Relaxed structures from a DFT study of interstitial H in amorphous Ga-Zn oxide (Ga:Zn = 1:1)

They can include metastable forms and reference structures, such as a clean host or a free molecule. Learned potentials proposed many of the starting structures, and made any amorphous part.

A periodic cell (Ga36HO90Zn36, charge -1), relaxed in HSE06:
163
Lattice="12.5286 0 0 0 12.5286 0 0 0 12.5286" pbc="T T T"
Zn 9.151 4.475 0.059
O 8.818 10.042 0.052
O 2.424 2.42 0.236
O 1.55 8.721 0.272
Ga 2.866 7.36 0.421
O 7.392 1.101 0.467
Ga 11.848 3.019 0.547
O 3.371 5.385 0.543
O 4.387 0.505 0.553
O 10.024 2.903 0.751
O 4.299 8.552 0.762
O 0.04 4.773 0.973
O 5.633 3.842 1.055
O 11.446 7.57 1.093
O 12.102 10.45 1.096
Ga 6.929 6.482 1.428
Zn 9.079 1.43 1.616
Ga 0.306 8.774 1.601
Ga 7.858 9.784 1.611
O 8.435 5.375 1.722
O 7.971 7.937 1.663
Zn 6.285 2.233 1.778
Zn 12.089 12.329 1.847
O 12.445 1.963 1.913
Zn 9.743 7.185 2.002
Ga 4.328 4.702 2.103
O 1.914 6.947 2.125
O 10.096 12.436 2.068
Zn 1.887 2.259 2.151
Ga 4.364 9.646 2.215
O 6.123 10.242 2.195
Ga 1.239 5.261 2.358
Zn 4.16 0.147 2.515
O 5.477 6.283 2.534
O 3.222 10.991 2.573
O 2.603 4.099 2.702
O 5.993 0.72 2.975
O 7.959 2.555 2.986
O 8.664 10.196 3.203
Ga 8.578 4.29 3.296
O 3.075 1.436 3.407
O 0.704 9.034 3.4
Zn 11.283 2.659 3.453
O 0.522 12.183 3.539
O 5.144 3.758 3.634
O 10.35 4.288 3.598
O 10.324 7.513 3.803
O 4 8.628 3.778
Zn 1.744 10.773 3.827
Zn 6.5 11.254 3.794
Ga 9.656 11.779 3.751
Ga 5.44 7.481 3.947
Zn 2.115 7.711 3.932
O 0.497 5.355 4.063
Ga 7.032 1.495 4.365
Zn 11.554 8.978 4.422
O 10.588 0.998 4.504
Ga 3.963 2.558 4.504
Zn 8.767 8.617 4.462
O 0.348 2.49 4.621
O 7.679 5.224 4.618
Zn 11.143 5.852 4.566
O 6.851 8.315 4.631
O 7.973 12.362 4.604
Ga 12.433 0.719 4.85
O 10.659 10.636 4.833
Ga 5.916 4.812 4.939
O 4.768 6.26 5.144
Ga 1.207 4.009 5.151
O 5.295 11.179 5.293
O 5.327 1.674 5.45
O 2.954 3.66 5.527
Zn 4.069 9.779 5.562
O 2.142 10.225 5.766
O 7.813 2.373 5.853
O 2.237 7.444 5.861
Zn 9.597 1.69 6.11
O 12.02 8.104 6.138
Zn 8.609 5.927 6.339
Zn 4.65 0.033 6.437
O 10.533 5.494 6.399
O 9.034 7.915 6.386
Zn 7.614 11.838 6.493
O 12.515 12.496 6.544
O 5.673 4.091 6.564
Ga 3.813 6.888 6.61
Zn 6.805 8.299 6.589
Zn 10.812 11.27 6.608
Ga 1.13 8.603 6.831
O 2.834 0.334 6.937
O 0.865 4.41 6.92
Ga 6.326 2.397 7.018
O 4.73 8.474 6.968
Ga 1.55 11.511 7.097
O 9.392 12.506 7.147
O 10.914 2.604 7.159
O 7.302 10.078 7.235
Ga 11.583 4.289 7.292
Ga 10.605 8.079 7.313
Zn 2.872 3.988 7.449
O 6.937 6.42 7.367
O 6.384 0.556 7.581
O 0.49 10.091 7.739
Zn 11.972 1.27 7.981
O 3.853 5.661 7.963
O 10.329 9.901 8.001
Ga 5.711 5.125 8.134
O 3.85 2.514 8.258
Ga 8.553 9.922 8.526
Ga 2.578 1.15 8.672
O 1.556 7.801 8.683
Zn 4.703 9.294 8.735
O 6.372 3.276 8.777
O 4.794 11.282 8.932
O 0.937 2.061 8.957
O 8.949 5.366 9.046
O 11.044 7.365 8.953
H 2.182 8.508 8.979
O 1.707 11.989 9.041
Zn 9.418 0.352 9.057
O 11.748 4.54 9.148
Zn 7.71 6.87 9.199
Zn 11.875 10.735 9.172
Ga 6.333 12.183 9.224
O 11.348 0.044 9.449
Zn 8.231 3.664 9.443
Ga 2.977 10.743 9.618
O 8.023 11.433 9.587
O 8.306 8.588 9.746
O 9.033 1.991 9.848
Ga 4.882 2.358 9.822
Ga 10.555 5.796 9.783
O 6.053 5.875 9.817
Ga 0.488 3.524 9.995
Zn 2.077 6.296 9.986
Zn 12.439 8.194 10.056
O 3.413 1.219 10.374
O 2.017 4.402 10.429
O 5.597 8.774 10.428
O 6.128 1.012 10.534
Zn 0.024 0.743 10.782
Ga 5.192 7.074 10.912
O 12.021 9.88 10.901
O 4.643 3.723 11.035
O 0.412 6.645 11.052
O 3.389 7.133 11.12
Zn 7.533 9.798 11.084
Zn 8.011 1.834 11.366
O 12.21 2.61 11.355
O 7.707 3.825 11.472
O 3.048 11.048 11.471
O 10.383 5.655 11.636
Zn 4.558 9.861 11.795
Ga 3.008 3.933 11.937
Ga 6.072 4.478 11.876
O 6.189 10.918 11.92
Ga 2.824 0.631 12.028
Zn 1.154 10.545 12.081
O 1.033 0.02 12.232
Ga 5.96 0.118 12.265
O 6.22 6.29 12.293
Zn 10.68 10.045 12.384
Ga 11.94 6.215 12.467

A periodic cell (Ga36HO90Zn36, charge -1), relaxed in r2SCAN:
163
Lattice="12.5286 0 0 0 12.5286 0 0 0 12.5286" pbc="T T T"
Zn 9.079 4.464 0.099
O 8.688 10.158 0.112
O 2.316 2.549 0.24
O 1.444 8.673 0.291
Ga 2.811 7.355 0.43
O 4.309 0.534 0.488
O 7.344 1.041 0.48
Ga 11.792 3.038 0.542
O 3.375 5.404 0.561
O 9.962 2.866 0.741
O 4.308 8.475 0.759
O 0.024 4.775 0.975
O 5.618 3.844 1.076
O 11.4 7.546 1.157
O 12.033 10.504 1.154
Ga 6.844 6.476 1.456
Ga 0.201 8.829 1.621
Zn 9.049 1.417 1.673
O 7.926 7.919 1.672
Ga 7.835 9.761 1.673
Zn 6.258 2.23 1.776
O 8.369 5.369 1.751
O 12.374 1.94 1.887
Zn 12.005 12.337 1.882
Zn 9.694 7.125 2.025
Ga 4.285 4.685 2.128
O 1.929 6.93 2.144
Ga 4.38 9.661 2.142
O 6.108 10.339 2.103
O 10.014 12.379 2.064
Zn 1.755 2.268 2.297
Ga 1.191 5.277 2.399
O 3.21 11.015 2.354
Zn 4.145 0.155 2.468
O 5.41 6.265 2.591
O 2.544 4.087 2.729
O 5.975 0.701 2.96
O 7.929 2.551 2.987
Ga 8.513 4.301 3.341
O 8.608 10.163 3.285
O 3.079 1.43 3.395
O 0.677 9.102 3.397
Zn 11.212 2.687 3.457
O 0.554 12.257 3.468
O 10.297 4.319 3.615
O 5.091 3.765 3.666
O 4.046 8.721 3.733
Zn 1.796 10.848 3.688
Zn 6.542 11.258 3.748
O 10.294 7.503 3.817
Zn 2.148 7.825 3.841
Ga 9.654 11.746 3.79
Ga 5.341 7.444 4.034
O 0.446 5.356 4.099
Ga 7.04 1.477 4.363
O 10.585 0.996 4.474
O 0.364 2.506 4.507
Ga 3.949 2.537 4.533
Zn 8.726 8.538 4.462
Zn 11.57 8.944 4.479
Zn 11.121 5.88 4.633
O 6.798 8.303 4.64
O 7.996 12.365 4.611
O 7.592 5.221 4.655
Ga 12.433 0.736 4.807
O 10.721 10.637 4.834
Ga 5.792 4.859 4.992
Ga 1.188 4.005 5.158
O 4.677 6.306 5.304
O 5.347 1.64 5.435
O 5.601 11.14 5.442
Zn 4.216 9.755 5.548
O 2.563 10.714 5.461
O 2.922 3.605 5.582
O 2.271 7.716 5.697
O 7.857 2.341 5.853
Zn 9.575 1.521 6.127
O 11.921 7.857 6.13
Zn 4.618 0 6.318
O 10.454 5.425 6.435
Zn 8.554 5.822 6.356
O 8.945 7.847 6.375
O 0.055 0.031 6.496
Zn 7.485 11.655 6.475
O 5.689 4.016 6.579
Zn 6.817 8.142 6.578
Zn 10.945 11.146 6.662
Ga 1.657 11.523 6.844
O 2.876 0.495 6.883
O 0.811 4.357 6.934
Ga 3.534 7.034 6.909
Ga 1.004 8.314 6.939
Ga 6.392 2.343 7.008
O 4.718 8.507 7.021
O 10.87 2.527 7.147
O 9.35 12.318 7.121
O 0.481 10.082 7.228
Ga 11.521 4.224 7.308
Ga 10.519 7.968 7.323
Zn 2.843 4.072 7.476
O 6.968 6.353 7.462
O 7.16 9.914 7.502
O 6.372 0.507 7.604
Zn 11.97 1.233 7.954
O 3.928 5.589 8.004
O 10.34 9.781 7.974
Ga 5.721 5.071 8.133
O 2.014 7.387 8.172
O 3.767 2.602 8.407
Ga 2.501 1.243 8.545
Zn 5.417 9.371 8.581
Ga 8.631 9.845 8.619
O 6.42 3.201 8.783
O 1.759 11.817 8.813
O 4.833 11.2 8.937
Zn 9.505 0.229 9.021
O 0.899 2.023 9.019
O 10.982 7.332 8.989
O 8.946 5.293 9.143
Zn 12.416 10.671 9.14
O 11.685 4.462 9.162
Zn 7.719 6.791 9.315
Ga 6.406 12.171 9.251
O 11.456 12.445 9.341
Zn 8.293 3.563 9.483
H 0.909 9.208 9.507
O 8.064 11.384 9.637
Ga 4.966 2.361 9.787
Ga 3.255 11.493 9.834
O 9.048 1.85 9.865
O 6.042 5.725 9.888
Ga 10.572 5.768 9.851
Zn 1.92 6.498 9.872
O 8.312 8.524 9.861
Ga 0.466 3.532 10.027
Zn 12.215 8.358 10.177
O 3.368 0.854 10.301
O 1.939 4.512 10.431
O 5.59 8.657 10.366
O 6.088 0.991 10.524
Zn 12.449 0.706 10.78
Ga 5.104 6.972 10.874
O 0.235 6.686 10.972
O 11.765 10.114 11.025
O 4.595 3.589 11.098
O 3.306 7.106 11.117
Zn 7.503 9.77 11.135
O 2.929 10.56 11.297
Zn 8.088 1.753 11.429
O 12.166 2.574 11.358
O 7.681 3.733 11.493
O 10.352 5.602 11.703
Zn 4.531 9.664 11.735
O 6.035 10.925 11.702
Ga 2.949 4.052 11.908
Ga 6.05 4.445 11.862
Zn 1.052 10.457 11.982
Ga 2.716 0.872 12.108
O 1.096 12.503 12.104
Ga 5.909 0.087 12.262
O 6.165 6.266 12.305
Ga 11.909 6.239 12.492
Zn 10.535 10.286 12.462

A periodic cell (Ga36HO90Zn36, charge -1), relaxed in HSE06:
163
Lattice="12.5286 0 0 0 12.5286 0 0 0 12.5286" pbc="T T T"
Zn 9.083 4.46 0.097
O 8.696 10.152 0.124
O 2.33 2.547 0.223
O 1.447 8.668 0.302
Ga 2.817 7.358 0.438
O 4.305 0.521 0.477
O 7.333 1.036 0.473
Ga 11.792 3.043 0.547
O 3.376 5.402 0.561
O 9.966 2.862 0.74
O 4.302 8.485 0.762
O 0.025 4.782 0.978
O 5.606 3.833 1.075
O 11.406 7.546 1.154
O 12.035 10.501 1.159
Ga 6.85 6.477 1.448
Ga 0.203 8.829 1.621
Zn 9.041 1.412 1.662
O 8.362 5.364 1.747
O 7.932 7.916 1.66
Ga 7.835 9.755 1.678
Zn 6.264 2.226 1.778
O 12.381 1.955 1.89
Zn 11.995 12.329 1.907
Zn 9.7 7.132 2.026
Ga 4.288 4.692 2.122
O 1.939 6.925 2.149
Ga 4.386 9.657 2.149
O 6.113 10.326 2.11
O 10.012 12.385 2.082
Zn 1.773 2.282 2.263
Ga 1.196 5.279 2.399
O 3.225 11.009 2.374
Zn 4.144 0.157 2.458
O 5.419 6.268 2.581
O 2.549 4.093 2.715
O 5.973 0.699 2.966
O 7.924 2.548 2.988
Ga 8.507 4.297 3.333
O 8.602 10.165 3.285
O 3.084 1.441 3.377
O 0.678 9.098 3.394
Zn 11.222 2.687 3.467
O 0.547 12.253 3.484
O 10.288 4.311 3.599
O 5.089 3.777 3.663
O 4.056 8.713 3.734
Zn 1.801 10.854 3.696
Zn 6.544 11.262 3.748
O 10.299 7.501 3.818
Zn 2.154 7.831 3.846
Ga 9.648 11.744 3.799
Ga 5.348 7.437 4.029
O 0.446 5.337 4.092
Ga 7.04 1.473 4.363
O 10.583 0.993 4.482
O 0.351 2.501 4.532
Ga 3.949 2.545 4.514
Zn 8.732 8.539 4.466
Zn 11.579 8.938 4.49
Zn 11.115 5.862 4.621
O 6.805 8.284 4.635
O 7.995 12.366 4.611
O 7.591 5.205 4.652
Ga 12.425 0.735 4.815
O 10.707 10.627 4.836
Ga 5.793 4.857 4.992
Ga 1.184 3.997 5.16
O 4.688 6.306 5.298
O 5.343 1.653 5.427
O 5.594 11.148 5.438
Zn 4.218 9.757 5.545
O 2.565 10.72 5.472
O 2.918 3.599 5.564
O 2.266 7.715 5.706
O 7.851 2.329 5.854
Zn 9.576 1.522 6.136
O 11.926 7.869 6.152
Zn 4.615 0.016 6.31
Zn 8.561 5.825 6.346
O 10.459 5.403 6.423
O 8.954 7.843 6.378
O 0.053 0.028 6.498
Zn 7.475 11.664 6.478
O 5.694 4.019 6.579
Zn 6.815 8.137 6.571
Zn 10.93 11.147 6.661
Ga 1.654 11.527 6.847
O 2.874 0.491 6.901
O 0.81 4.343 6.931
Ga 3.532 7.046 6.913
Ga 6.389 2.347 7.001
Ga 1.008 8.321 6.954
O 4.718 8.507 7.018
O 9.341 12.319 7.126
O 10.869 2.525 7.166
O 0.487 10.086 7.231
Ga 11.525 4.219 7.31
Ga 10.518 7.98 7.329
Zn 2.863 4.066 7.455
O 6.977 6.353 7.462
O 7.155 9.911 7.496
O 6.356 0.515 7.603
Zn 11.983 1.232 7.956
O 3.934 5.591 7.979
O 10.322 9.783 7.974
Ga 5.723 5.085 8.124
O 2.023 7.396 8.179
O 3.759 2.603 8.418
Ga 2.501 1.242 8.556
Zn 5.415 9.374 8.581
Ga 8.617 9.845 8.614
O 6.417 3.204 8.773
O 1.759 11.815 8.814
O 4.832 11.199 8.946
Zn 9.507 0.223 9.03
O 0.903 2.023 9.034
O 10.96 7.332 8.992
Zn 12.434 10.686 9.145
O 11.696 4.471 9.159
O 8.951 5.289 9.159
Ga 6.395 12.179 9.246
Zn 7.723 6.784 9.319
O 11.455 12.452 9.346
Zn 8.287 3.562 9.482
H 0.905 9.195 9.491
O 8.046 11.384 9.627
Ga 4.974 2.377 9.78
Ga 3.251 11.49 9.83
O 9.028 1.844 9.862
O 6.035 5.732 9.879
Ga 10.576 5.765 9.852
Zn 1.918 6.514 9.887
O 8.295 8.532 9.855
Ga 0.469 3.539 10.03
Zn 12.189 8.36 10.179
O 3.366 0.843 10.295
O 1.934 4.517 10.441
O 5.578 8.648 10.361
O 6.075 0.993 10.518
Zn 12.455 0.725 10.78
Ga 5.104 6.969 10.873
O 0.227 6.691 10.975
O 11.771 10.114 11.027
O 4.598 3.594 11.095
O 3.312 7.099 11.131
Zn 7.517 9.789 11.139
O 2.929 10.546 11.281
Zn 8.063 1.764 11.421
O 12.17 2.59 11.365
O 7.674 3.737 11.498
O 10.36 5.598 11.704
Zn 4.533 9.66 11.727
O 6.037 10.925 11.708
Ga 2.954 4.057 11.904
Ga 6.045 4.44 11.875
Zn 1.059 10.451 11.979
Ga 2.72 0.871 12.093
O 1.108 12.503 12.087
Ga 5.902 0.086 12.252
O 6.164 6.258 12.302
Ga 11.911 6.238 12.492
Zn 10.544 10.279 12.467

A periodic cell (Ga36HO90Zn36, charge -1), relaxed in r2SCAN:
163
Lattice="12.5286 0 0 0 12.5286 0 0 0 12.5286" pbc="T T T"
O 2.259 2.684 0.11
Zn 9.175 4.384 0.119
O 8.611 10.119 0.184
O 1.393 8.417 0.261
Zn 10.235 11.106 0.344
O 7.42 0.976 0.489
Ga 2.889 7.265 0.516
O 1.607 12.454 0.514
O 4.453 0.656 0.562
Ga 12.014 3.114 0.55
O 3.453 5.362 0.596
O 12.103 10.498 0.71
O 4.308 8.482 0.788
O 0.181 4.854 0.946
H 2.134 11.734 0.918
O 10.193 2.982 0.959
O 5.705 3.788 1.136
Zn 9.436 1.207 1.242
O 11.407 7.529 1.202
Ga 6.892 6.397 1.453
Ga 0.128 8.897 1.515
Ga 7.797 9.695 1.737
Zn 12.359 12.336 1.693
Zn 6.469 2.173 1.766
O 8.429 5.331 1.751
O 7.909 7.864 1.77
O 12.472 1.939 1.872
Zn 9.707 7.075 2.02
O 6.087 10.316 2.15
O 10.264 12.218 2.1
Ga 4.326 4.598 2.155
Ga 4.361 9.657 2.18
O 2.161 6.876 2.28
Ga 1.309 5.266 2.419
O 3.216 11.042 2.354
Zn 4.218 0.188 2.506
O 5.44 6.224 2.565
Zn 1.693 2.167 2.663
O 2.59 3.997 2.754
O 6.034 0.692 3.01
O 7.99 2.555 3.031
Zn 11.191 2.665 3.346
Ga 8.585 4.27 3.345
O 0.669 9.13 3.291
O 8.649 10.158 3.297
O 0.614 12.266 3.457
O 3.148 1.352 3.56
O 5.116 3.74 3.714
O 10.353 4.318 3.7
Zn 1.824 10.851 3.739
Zn 6.573 11.329 3.732
O 10.315 7.49 3.809
O 4.024 8.716 3.781
Ga 9.724 11.744 3.823
Ga 5.376 7.456 3.938
Zn 2.09 7.843 3.941
O 0.514 5.374 4.098
O 10.609 1.019 4.436
Ga 7.133 1.504 4.372
O 0.434 2.502 4.445
Zn 8.726 8.509 4.418
Zn 11.558 8.956 4.41
Ga 4.005 2.532 4.633
O 7.645 5.227 4.644
Zn 11.175 5.886 4.635
O 6.788 8.316 4.617
O 8.054 12.369 4.603
Ga 12.43 0.73 4.785
O 10.819 10.667 4.849
Ga 5.88 4.825 4.985
Ga 1.207 4.014 5.182
O 4.731 6.278 5.204
O 5.623 11.167 5.434
O 5.431 1.656 5.489
O 2.48 10.553 5.531
Zn 4.259 9.811 5.55
O 2.93 3.58 5.658
O 7.92 2.371 5.89
O 2.223 7.592 5.85
Zn 9.645 1.551 6.114
O 11.939 7.945 6.085
Zn 8.586 5.819 6.334
O 8.93 7.836 6.314
Zn 4.71 0.027 6.391
O 0.115 0.041 6.467
O 10.495 5.494 6.464
Zn 7.519 11.639 6.455
O 5.683 4.036 6.602
Zn 6.862 8.16 6.554
Ga 3.748 6.959 6.657
Zn 11.026 11.101 6.713
O 2.951 0.44 6.935
O 0.822 4.474 6.921
Ga 1.674 11.525 6.889
Ga 6.459 2.357 7.031
Ga 0.967 8.369 7
O 4.729 8.504 6.988
O 9.37 12.301 7.012
O 10.977 2.538 7.09
Ga 11.543 4.259 7.325
Ga 10.504 7.953 7.258
O 6.988 6.364 7.436
O 0.45 10.137 7.402
O 7.116 9.909 7.51
O 6.407 0.491 7.635
Zn 2.797 4.042 7.563
Zn 12.067 1.239 7.949
O 10.254 9.751 7.916
O 3.862 5.682 7.966
Ga 5.718 5.122 8.114
O 3.863 2.58 8.461
Ga 2.571 1.224 8.602
O 1.435 7.76 8.642
Zn 5.397 9.331 8.597
Ga 8.593 9.803 8.622
O 1.03 2.189 8.778
O 6.549 3.213 8.775
Zn 9.431 0.151 8.875
O 10.961 7.365 8.928
O 1.779 11.852 8.855
O 4.781 11.167 8.959
O 11.715 4.437 9.176
O 9.043 5.315 9.22
Zn 7.78 6.756 9.323
Zn 0.02 10.805 9.339
Ga 6.362 12.113 9.266
O 11.416 12.45 9.26
Zn 8.397 3.581 9.544
O 8.048 11.373 9.618
O 9.264 1.863 9.772
Ga 5.129 2.409 9.778
O 6.064 5.724 9.838
Zn 12.414 8.355 9.833
Ga 10.71 5.824 9.909
Zn 1.935 6.449 9.917
O 8.254 8.52 9.881
Ga 3.235 11.482 9.926
Ga 0.546 3.5 9.978
O 2.023 4.517 10.337
O 3.323 0.798 10.415
O 5.542 8.619 10.381
O 6.142 0.979 10.512
Zn 11.085 1.167 10.748
O 0.098 6.646 10.858
Ga 5.14 6.91 10.888
O 4.7 3.595 11.107
O 3.34 7.013 11.165
Zn 7.506 9.776 11.177
O 12.2 2.618 11.331
O 2.837 10.445 11.311
Zn 8.293 1.485 11.368
O 7.786 3.579 11.532
Zn 0.952 9.872 11.523
O 5.977 10.942 11.637
Zn 4.51 9.63 11.736
Ga 3.031 4.114 11.839
O 10.382 5.591 11.757
Ga 6.176 4.336 11.945
O 9.969 0.325 12.016
Ga 2.853 1.039 12.23
Ga 5.976 0.09 12.274
O 6.252 6.186 12.28
Ga 11.941 6.295 12.491

A periodic cell (Ga36HO90Zn36, charge -1), relaxed in HSE06:
163
Lattice="12.5286 0 0 0 12.5286 0 0 0 12.5286" pbc="T T T"
O 2.27 2.677 0.097
Zn 9.172 4.384 0.122
O 8.624 10.107 0.198
O 1.391 8.398 0.266
Zn 10.244 11.1 0.347
O 7.411 0.969 0.479
Ga 2.894 7.262 0.522
O 1.625 12.448 0.529
O 4.454 0.649 0.554
Ga 12.006 3.119 0.552
O 3.447 5.356 0.6
O 12.111 10.491 0.718
O 4.298 8.489 0.79
O 10.188 2.972 0.946
O 0.174 4.857 0.952
H 2.158 11.75 0.954
O 5.687 3.769 1.14
Zn 9.446 1.191 1.226
O 11.407 7.531 1.198
Ga 6.891 6.401 1.443
Ga 0.132 8.889 1.514
O 8.418 5.331 1.75
Ga 7.795 9.692 1.741
Zn 12.367 12.333 1.702
Zn 6.476 2.161 1.768
O 7.908 7.863 1.754
O 12.469 1.949 1.873
Zn 9.705 7.086 2.018
O 10.27 12.215 2.106
Ga 4.324 4.599 2.153
Ga 4.365 9.657 2.179
O 6.089 10.305 2.156
O 2.164 6.867 2.284
Ga 1.31 5.264 2.418
O 3.225 11.041 2.358
Zn 4.219 0.194 2.499
O 5.445 6.227 2.558
Zn 1.693 2.174 2.664
O 2.59 3.998 2.745
O 6.035 0.688 3.019
O 7.972 2.565 3.042
Ga 8.576 4.273 3.341
O 0.671 9.125 3.287
O 8.639 10.162 3.298
Zn 11.196 2.664 3.358
O 0.615 12.263 3.465
O 3.156 1.361 3.552
O 5.109 3.758 3.715
O 10.343 4.314 3.68
Zn 1.832 10.855 3.741
Zn 6.58 11.33 3.733
O 10.317 7.491 3.807
O 4.035 8.713 3.775
Ga 9.723 11.742 3.823
Ga 5.381 7.453 3.932
Zn 2.098 7.847 3.939
O 0.511 5.355 4.093
O 10.615 1.015 4.438
Ga 7.135 1.502 4.375
O 0.435 2.494 4.449
Zn 8.731 8.512 4.421
Zn 11.569 8.95 4.416
Ga 4.008 2.541 4.62
O 7.644 5.22 4.646
Zn 11.168 5.872 4.624
O 6.795 8.301 4.61
O 8.061 12.373 4.6
Ga 12.43 0.727 4.785
O 10.806 10.656 4.846
Ga 5.882 4.827 4.987
Ga 1.205 4.006 5.182
O 4.74 6.283 5.2
O 5.62 11.177 5.432
O 5.431 1.672 5.484
Zn 4.264 9.813 5.547
O 2.492 10.572 5.533
O 2.928 3.579 5.645
O 7.918 2.359 5.893
O 2.226 7.603 5.854
Zn 9.649 1.549 6.118
O 11.94 7.954 6.099
Zn 8.593 5.825 6.328
O 8.94 7.84 6.317
Zn 4.708 0.045 6.38
O 0.117 0.037 6.463
O 10.498 5.472 6.451
Zn 6.865 8.163 6.546
Zn 7.513 11.65 6.456
O 5.696 4.044 6.604
Ga 3.753 6.967 6.646
Zn 11.014 11.102 6.705
O 0.822 4.452 6.917
Ga 1.677 11.528 6.891
O 2.953 0.438 6.953
Ga 6.462 2.362 7.026
Ga 0.969 8.368 7.009
O 4.731 8.505 6.983
O 9.365 12.303 7.016
O 10.976 2.537 7.098
Ga 11.546 4.254 7.327
Ga 10.505 7.97 7.263
O 6.998 6.372 7.436
O 0.462 10.137 7.398
Zn 2.815 4.041 7.546
O 7.117 9.909 7.505
O 6.396 0.499 7.631
Zn 12.082 1.242 7.942
O 3.872 5.685 7.941
O 10.248 9.758 7.922
Ga 5.722 5.143 8.102
O 3.857 2.58 8.475
Ga 2.571 1.224 8.614
O 1.422 7.751 8.645
Zn 5.396 9.333 8.596
Ga 8.584 9.807 8.617
O 1.031 2.185 8.796
O 6.552 3.209 8.767
Zn 9.435 0.151 8.88
O 10.939 7.365 8.929
O 1.781 11.849 8.853
O 4.782 11.164 8.97
O 11.723 4.445 9.174
O 9.046 5.313 9.238
Zn 7.785 6.755 9.329
Zn 0.018 10.824 9.332
Ga 6.353 12.121 9.256
O 11.413 12.467 9.261
Zn 8.386 3.583 9.554
O 8.035 11.379 9.605
O 9.258 1.863 9.776
Ga 5.138 2.426 9.772
O 6.06 5.73 9.825
Zn 12.396 8.35 9.828
Ga 10.712 5.822 9.913
Zn 1.917 6.459 9.945
O 8.241 8.533 9.876
Ga 3.231 11.477 9.921
Ga 0.545 3.503 9.981
O 3.307 0.783 10.416
O 2.012 4.521 10.352
O 5.526 8.602 10.371
O 6.124 0.978 10.504
Zn 11.075 1.181 10.75
O 0.078 6.646 10.864
Ga 5.136 6.899 10.882
O 4.703 3.603 11.104
O 3.343 6.998 11.178
Zn 7.532 9.8 11.181
O 12.195 2.63 11.335
O 2.848 10.44 11.302
Zn 8.287 1.485 11.367
O 7.776 3.578 11.541
Zn 0.967 9.879 11.546
O 5.986 10.937 11.645
Zn 4.518 9.621 11.726
Ga 3.032 4.112 11.838
O 10.381 5.588 11.76
O 9.969 0.315 12.012
Ga 6.168 4.324 11.964
Ga 2.855 1.033 12.227
Ga 5.969 0.088 12.26
O 6.244 6.171 12.278
Ga 11.933 6.291 12.495
